Relaxed structures from a DFT study of an O vacancy holding one H in amorphous In-Ga oxide (In:Ga = 2:1)

They can include metastable forms and reference structures, such as a clean host or a free molecule. Learned potentials proposed many of the starting structures, and made any amorphous part.

A periodic cell (Ga24HIn48O107, charge +1), relaxed in HSE06:
180
Lattice="13.1928 0 0 0 13.1928 0 0 0 13.1928" pbc="T T T"
In 1.199 6.911 0.146
O 12.386 8.054 0.113
O 4.58 10.54 0.097
O 4.036 2.847 0.183
O 9.312 3.252 0.163
In 8.32 9.244 0.319
In 11.3 12.196 0.283
In 4.705 7.149 0.395
Ga 0.343 1.705 0.479
O 6.648 2.633 0.633
In 3.239 12.013 0.653
O 9.606 0.527 0.849
In 0.471 9.688 0.771
In 8.069 12.329 0.769
Ga 10.89 7.108 0.908
O 6.633 8.043 0.86
O 1.75 0.302 1.14
Ga 10.735 4.201 1.205
Ga 5.253 3.678 1.328
O 5.512 5.432 1.298
In 7.507 6.126 1.288
O 4.604 0.333 1.446
O 12.331 0.665 1.514
O 1.464 2.921 1.516
O 7.205 10.67 1.632
O 9.654 5.799 1.667
In 8.374 2.139 1.834
O 1.866 10.85 1.795
O 12.16 10.956 1.844
O 3.872 8.254 1.898
In 5.351 9.697 1.867
O 12.235 5.096 2.129
O 1.075 7.776 2.106
O 9.196 8.916 2.169
In 3.051 1.593 2.338
O 10.327 2.81 2.401
O 7.354 0.276 2.493
Ga 0.443 4.012 2.593
O 11.341 7.677 2.663
In 0.48 12.581 2.662
O 4.281 11.364 2.836
O 4.36 3.175 2.894
In 10.899 9.795 3.013
Ga 5.582 12.788 3.018
Ga 11.424 1.555 3.196
O 7.455 6.412 3.303
O 7.337 3.123 3.366
O 1.56 5.211 3.441
Ga 2.644 10.774 3.53
In 12.964 6.714 3.578
In 2.691 7.7 3.574
O 12.824 2.749 3.653
In 9.606 6.441 3.695
In 7.99 9.781 3.678
O 9.443 11.264 3.742
O 6.045 8.944 3.862
O 2.074 0.712 3.982
O 4.746 0.836 4.126
O 4.23 6.393 4.059
Ga 5.957 7.033 4.12
O 12.347 0.166 4.167
Ga 5.768 2.458 4.263
O 1.068 11.344 4.293
O 6.562 11.721 4.301
O 9.788 1.354 4.406
In 3.345 4.517 4.412
In 8.361 12.92 4.432
O 9.518 4.556 4.545
O 3.219 9.479 4.687
Ga 8.599 2.94 4.77
O 11.819 9.722 4.844
O 9.117 8.107 4.86
O 1.079 7.52 5.024
O 11.454 6.41 5.134
In 0.61 1.841 5.236
O 7.123 1.567 5.312
O 5.189 3.88 5.268
Ga 3.296 0.065 5.388
In 5.585 10.373 5.536
In 12.458 11.579 5.466
O 2.338 3.121 5.572
O 6.423 6.886 5.918
In 10.981 4.491 5.959
In 10.845 8.348 6.14
O 7.514 9.698 6.117
O 12.094 2.669 6.31
Ga 7.884 7.894 6.325
O 9.265 2.975 6.533
O 8.758 12.874 6.546
In 10.375 1.113 6.558
In 2.503 10.562 6.554
O 1.668 0.791 6.777
O 4.26 0.955 6.846
Ga 0.862 7.602 6.84
In 5.519 5.106 6.851
O 11.896 12.976 6.898
In 6.43 0.691 7.032
O 3.685 6.093 6.99
Ga 2.911 2.335 7.196
O 4.541 9.843 7.241
O 0.507 11.037 7.222
O 10.41 10.168 7.279
O 6.342 11.816 7.288
O 9.246 7.545 7.496
In 8.495 11.027 7.506
O 12.385 8.139 7.6
O 2.116 8.719 7.663
O 0.776 6.03 7.802
In 4.082 7.893 7.949
H 3.8 12.968 7.888
O 4.14 3.613 7.979
O 7.18 4.749 7.953
O 11.148 4.75 7.996
O 1.431 3.231 8.216
In 0.42 12.97 8.185
In 12.225 3.011 8.407
In 2.487 5.064 8.414
In 8.62 3.239 8.497
In 12.081 10.111 8.459
O 3.579 12.185 8.48
O 7.168 1.704 8.647
O 10.335 1.85 8.645
Ga 5.212 11.182 8.621
O 5.894 7.242 8.725
In 12.302 6.106 9.07
Ga 9.283 8.192 9.223
O 8.058 9.726 9.158
O 12.928 1.34 9.404
Ga 6.967 5.733 9.498
O 12.074 11.927 9.582
O 3.224 1.544 9.739
O 3.025 6.919 9.678
In 4.708 3.064 9.889
O 9.007 12.29 9.899
O 5.818 12.46 9.931
In 10.777 0.35 9.991
O 10.606 6.957 10.025
O 4.9 9.984 10.004
O 1.496 12.389 10.09
In 1.352 2.48 10.165
O 8.441 4.45 10.222
O 8.001 7.168 10.245
O 0.103 9.659 10.179
Ga 3.232 12.982 10.207
O 12.743 4.118 10.265
O 10.373 9.534 10.261
In 7.429 0.517 10.395
O 5.515 4.956 10.407
In 1.633 8.268 10.416
In 6.363 8.535 10.352
O 2.934 4.236 10.587
O 0.043 6.985 10.738
Ga 8.94 10.662 10.79
Ga 0.162 11.426 10.852
Ga 4.06 6.005 10.981
O 8.972 1.713 11.25
O 6.079 2.169 11.151
In 11.673 8.307 11.358
In 9.347 6.029 11.515
O 5.061 7.457 11.596
O 7.386 9.961 11.694
In 5.569 11.261 11.664
O 3.884 12.834 11.925
O 11.394 0.453 11.95
In 7.674 3.409 11.962
Ga 12.434 4.371 12.05
O 1.266 2.211 12.156
O 6.796 12.905 12.441
O 1.759 8.706 12.464
O 7.706 5.404 12.598
O 12.994 11.217 12.588
Ga 10.263 1.756 12.684
O 11.061 5.453 12.709
O 3.158 5.95 12.725
O 9.772 7.842 12.738
In 5.27 1.175 12.826
In 2.413 3.907 12.75
O 9.516 11.091 12.794
O 0.677 4.999 12.985
O 11.919 2.908 13.153

A periodic cell (Ga24HIn48O107, charge +1), relaxed in r2SCAN:
180
Lattice="13.1928 0 0 0 13.1928 0 0 0 13.1928" pbc="T T T"
O 9.297 3.256 0.108
In 1.22 6.932 0.11
O 12.423 8.074 0.137
O 4.534 10.491 0.081
O 3.964 2.784 0.236
In 8.321 9.244 0.329
In 11.328 12.205 0.298
In 4.677 7.175 0.401
Ga 0.311 1.713 0.475
O 6.608 2.625 0.61
In 3.178 11.987 0.597
In 8.086 12.34 0.669
O 9.627 0.53 0.823
In 0.536 9.696 0.825
Ga 10.935 7.085 0.907
O 6.622 8.054 0.872
O 1.721 0.327 1.112
Ga 10.724 4.225 1.199
Ga 5.224 3.686 1.315
O 5.492 5.438 1.283
In 7.491 6.122 1.306
O 4.597 0.261 1.382
O 1.416 2.946 1.495
O 12.314 0.687 1.562
O 7.198 10.725 1.6
O 9.636 5.811 1.66
In 8.364 2.154 1.792
O 3.852 8.28 1.918
In 5.364 9.699 1.856
O 1.889 10.899 1.91
O 12.178 10.971 1.875
O 12.219 5.151 2.099
O 1.085 7.817 2.13
In 3.065 1.646 2.226
O 9.158 8.938 2.206
O 7.404 0.281 2.424
O 10.313 2.824 2.368
Ga 0.418 4.056 2.57
O 11.334 7.683 2.666
In 0.488 12.585 2.678
O 4.336 3.23 2.902
O 4.348 11.345 2.876
Ga 5.674 12.747 2.896
In 10.897 9.789 3.02
Ga 11.426 1.588 3.193
O 7.355 3.192 3.32
O 7.445 6.4 3.33
O 1.518 5.229 3.483
In 12.989 6.759 3.608
In 2.704 7.802 3.626
O 12.774 2.837 3.673
In 9.611 6.472 3.689
In 7.989 9.832 3.738
Ga 2.704 10.92 3.683
O 6.033 8.947 3.849
O 9.509 11.285 3.803
O 4.894 0.876 3.95
O 2.168 0.806 3.984
O 4.207 6.431 4.084
Ga 5.944 7.043 4.126
O 12.416 0.243 4.226
Ga 5.796 2.536 4.223
O 6.62 11.72 4.271
O 9.816 1.369 4.383
O 1.086 11.439 4.388
In 8.379 12.953 4.417
In 3.298 4.556 4.479
O 9.586 4.559 4.484
Ga 8.619 2.977 4.73
O 3.235 9.576 4.832
O 11.874 9.662 4.835
O 9.119 8.125 4.877
Ga 3.621 0.105 5.135
O 11.492 6.428 5.149
O 1.111 7.574 5.095
In 0.633 1.843 5.18
O 7.143 1.62 5.276
O 5.173 3.914 5.264
In 5.499 10.387 5.473
In 12.432 11.54 5.478
O 2.267 3.142 5.672
In 11.046 4.466 5.918
O 6.402 6.912 5.933
O 7.479 9.718 6.101
In 10.857 8.334 6.16
Ga 7.871 7.916 6.335
O 12.165 2.619 6.353
O 9.288 3.003 6.484
O 4.277 1.1 6.629
In 10.367 1.136 6.555
O 8.691 12.921 6.562
In 5.52 5.134 6.865
Ga 0.852 7.541 6.907
In 2.477 10.475 6.854
O 11.798 12.907 6.902
In 6.41 0.695 6.988
O 3.614 6.049 6.974
H 2.353 0.056 7.082
O 1.65 0.737 7.052
Ga 2.985 2.372 7.238
O 4.552 9.717 7.218
O 10.403 10.181 7.263
O 0.454 11.008 7.277
O 6.28 11.81 7.277
O 9.24 7.527 7.497
In 8.461 11.044 7.509
O 12.374 8.109 7.667
O 0.745 5.931 7.797
O 7.213 4.74 7.933
O 2.064 8.627 7.895
O 4.178 3.662 7.98
O 11.11 4.763 7.954
In 4.096 7.802 7.976
In 0.193 12.906 8.273
O 1.465 3.125 8.37
O 3.321 11.804 8.413
In 12.261 3.077 8.455
In 8.645 3.247 8.464
In 2.456 5.015 8.524
Ga 5.077 11.13 8.531
O 7.078 1.75 8.637
O 10.292 1.864 8.615
In 12.006 10.082 8.559
O 5.921 7.158 8.721
In 12.268 6.12 9.085
Ga 9.289 8.169 9.223
O 8.061 9.687 9.156
O 12.76 1.341 9.44
Ga 7.025 5.7 9.501
O 3.39 1.453 9.59
O 3.062 6.846 9.713
O 11.998 11.936 9.684
In 4.806 3.037 9.838
O 8.902 12.26 9.821
O 5.518 12.528 9.854
In 10.653 0.402 10.043
O 4.93 9.937 9.978
Ga 3.424 12.848 10.001
O 10.608 6.984 10.055
In 1.431 1.962 10.153
O 12.567 4.242 10.248
O 8.491 4.434 10.226
O 10.405 9.558 10.235
O 0.178 9.779 10.211
O 1.462 12.704 10.171
In 7.339 0.493 10.336
O 8.024 7.151 10.259
In 6.385 8.499 10.345
In 1.692 8.326 10.354
O 5.636 4.898 10.472
O 3.078 4.216 10.617
O 0.08 7.066 10.714
Ga 8.928 10.65 10.776
Ga 0.21 11.538 10.904
Ga 4.123 5.934 11.002
O 9.003 1.619 11.211
O 6.102 2.131 11.162
In 11.703 8.345 11.385
In 9.369 6.027 11.542
O 5.088 7.422 11.597
In 5.506 11.216 11.63
O 7.378 9.959 11.694
In 7.643 3.429 11.943
O 3.818 12.801 11.88
O 11.451 0.465 11.969
Ga 12.431 4.367 12.039
O 1.194 2.249 12.121
O 6.769 12.856 12.334
O 1.811 8.741 12.459
O 7.701 5.424 12.601
Ga 10.281 1.764 12.674
In 2.396 3.908 12.675
O 11.076 5.474 12.742
O 3.162 5.942 12.743
O 9.807 7.871 12.75
O 9.546 11.093 12.736
O 13.107 11.292 12.656
In 5.218 1.134 12.781
O 0.669 5.015 12.962
O 11.907 2.917 13.16

A periodic cell (Ga24HIn48O107, charge +1), relaxed in HSE06:
180
Lattice="13.1928 0 0 0 13.1928 0 0 0 13.1928" pbc="T T T"
O 9.286 3.241 0.13
O 4.558 10.502 0.087
O 3.962 2.807 0.199
In 1.24 6.922 0.203
O 12.408 8.055 0.157
In 8.315 9.235 0.33
In 11.313 12.197 0.259
In 4.703 7.144 0.43
Ga 0.302 1.727 0.459
O 6.604 2.611 0.616
In 3.212 11.99 0.622
In 8.076 12.325 0.678
O 9.607 0.515 0.812
In 0.506 9.707 0.78
Ga 10.924 7.064 0.933
O 6.639 8.034 0.884
O 1.729 0.322 1.122
Ga 10.716 4.204 1.199
Ga 5.215 3.669 1.305
O 5.514 5.416 1.302
In 7.504 6.109 1.313
O 4.593 0.298 1.392
O 12.311 0.677 1.515
O 1.408 2.945 1.476
O 7.194 10.703 1.593
O 9.638 5.793 1.682
In 8.354 2.131 1.798
O 12.159 10.961 1.835
O 3.878 8.255 1.934
In 5.359 9.694 1.858
O 1.879 10.879 1.854
O 12.221 5.138 2.082
In 3.044 1.641 2.231
O 1.093 7.797 2.158
O 9.175 8.945 2.189
O 7.401 0.261 2.433
O 10.307 2.795 2.365
Ga 0.412 4.042 2.565
In 0.462 12.572 2.622
O 11.33 7.675 2.682
O 4.324 11.36 2.832
O 4.328 3.206 2.889
Ga 5.663 12.752 2.908
In 10.896 9.792 3.011
Ga 11.424 1.575 3.191
O 7.362 3.145 3.345
O 7.449 6.4 3.331
O 1.523 5.201 3.464
In 12.984 6.744 3.608
In 2.712 7.79 3.64
Ga 2.687 10.893 3.636
O 12.774 2.822 3.659
In 9.611 6.451 3.709
In 7.989 9.813 3.709
O 9.477 11.27 3.774
O 6.044 8.945 3.858
O 2.18 0.845 4.012
O 4.897 0.862 3.982
O 4.207 6.417 4.103
Ga 5.947 7.036 4.133
O 12.421 0.237 4.178
Ga 5.803 2.511 4.247
O 1.075 11.453 4.305
O 6.605 11.708 4.267
O 9.808 1.353 4.396
In 3.302 4.529 4.436
In 8.375 12.929 4.433
O 9.59 4.539 4.495
Ga 8.631 2.95 4.742
O 3.221 9.572 4.79
O 11.844 9.702 4.832
O 9.127 8.117 4.871
O 11.482 6.418 5.14
O 1.108 7.529 5.074
Ga 3.601 0.102 5.154
In 0.633 1.861 5.173
O 7.138 1.594 5.313
O 5.156 3.898 5.26
In 12.475 11.557 5.45
In 5.535 10.387 5.493
O 2.252 3.174 5.675
In 11.045 4.462 5.919
O 6.417 6.894 5.932
O 7.498 9.713 6.108
In 10.861 8.349 6.153
Ga 7.88 7.909 6.323
O 12.172 2.634 6.352
O 9.286 2.997 6.498
O 8.743 12.874 6.548
O 4.253 1.11 6.648
In 10.36 1.132 6.567
In 2.517 10.518 6.842
O 11.823 12.932 6.848
In 5.503 5.12 6.857
Ga 0.878 7.543 6.89
In 6.367 0.697 7.009
O 3.638 6.054 7.037
H 2.355 0.095 7.096
O 1.645 0.761 7.064
Ga 2.975 2.409 7.23
O 4.575 9.737 7.216
O 0.483 11.044 7.232
O 10.432 10.154 7.309
O 6.304 11.821 7.295
O 9.243 7.538 7.489
In 8.497 11.024 7.499
O 12.391 8.113 7.631
O 0.767 5.961 7.829
O 2.103 8.648 7.782
O 7.177 4.729 7.943
O 11.145 4.776 7.932
O 4.176 3.658 8.003
In 4.09 7.828 7.989
In 0.179 12.916 8.242
O 1.478 3.133 8.402
In 12.264 3.093 8.457
In 8.614 3.23 8.466
In 2.457 5.029 8.546
Ga 5.098 11.143 8.545
O 3.347 11.81 8.452
O 7.116 1.705 8.632
O 10.285 1.865 8.62
In 12.071 10.063 8.553
O 5.906 7.192 8.746
In 12.258 6.143 9.066
Ga 9.287 8.167 9.216
O 8.108 9.702 9.168
O 12.747 1.347 9.41
Ga 6.996 5.708 9.496
O 3.403 1.478 9.678
O 3.04 6.916 9.742
O 12.015 11.94 9.652
In 4.766 3.083 9.886
O 8.92 12.273 9.874
O 5.535 12.541 9.875
In 10.656 0.399 10.028
O 10.567 6.956 10.046
O 4.982 9.957 9.991
Ga 3.449 12.865 10.02
In 1.415 1.911 10.149
O 0.357 9.879 10.086
O 12.529 4.274 10.241
O 8.459 4.423 10.22
O 1.47 12.768 10.168
O 8.011 7.149 10.254
O 10.444 9.547 10.263
In 7.342 0.496 10.352
In 1.67 8.334 10.423
In 6.386 8.495 10.374
O 5.605 4.936 10.475
O 3.065 4.289 10.618
O 0.003 7.153 10.665
Ga 8.952 10.643 10.782
Ga 0.24 11.563 10.866
Ga 4.105 5.983 11.015
O 8.978 1.643 11.222
O 6.093 2.147 11.16
In 11.604 8.273 11.439
In 9.34 6 11.529
O 5.082 7.443 11.634
In 5.523 11.222 11.64
O 7.396 9.951 11.697
In 7.65 3.408 11.949
O 3.831 12.79 11.9
O 11.419 0.469 11.95
Ga 12.414 4.38 12.033
O 1.173 2.272 12.103
O 6.766 12.862 12.352
O 1.775 8.713 12.502
O 7.708 5.394 12.618
O 13.064 11.273 12.6
Ga 10.259 1.755 12.675
In 2.385 3.92 12.654
O 11.05 5.471 12.736
In 5.211 1.14 12.776
O 3.164 5.95 12.78
O 9.789 7.84 12.764
O 9.541 11.084 12.752
O 0.672 5.047 12.911
O 11.895 2.926 13.149
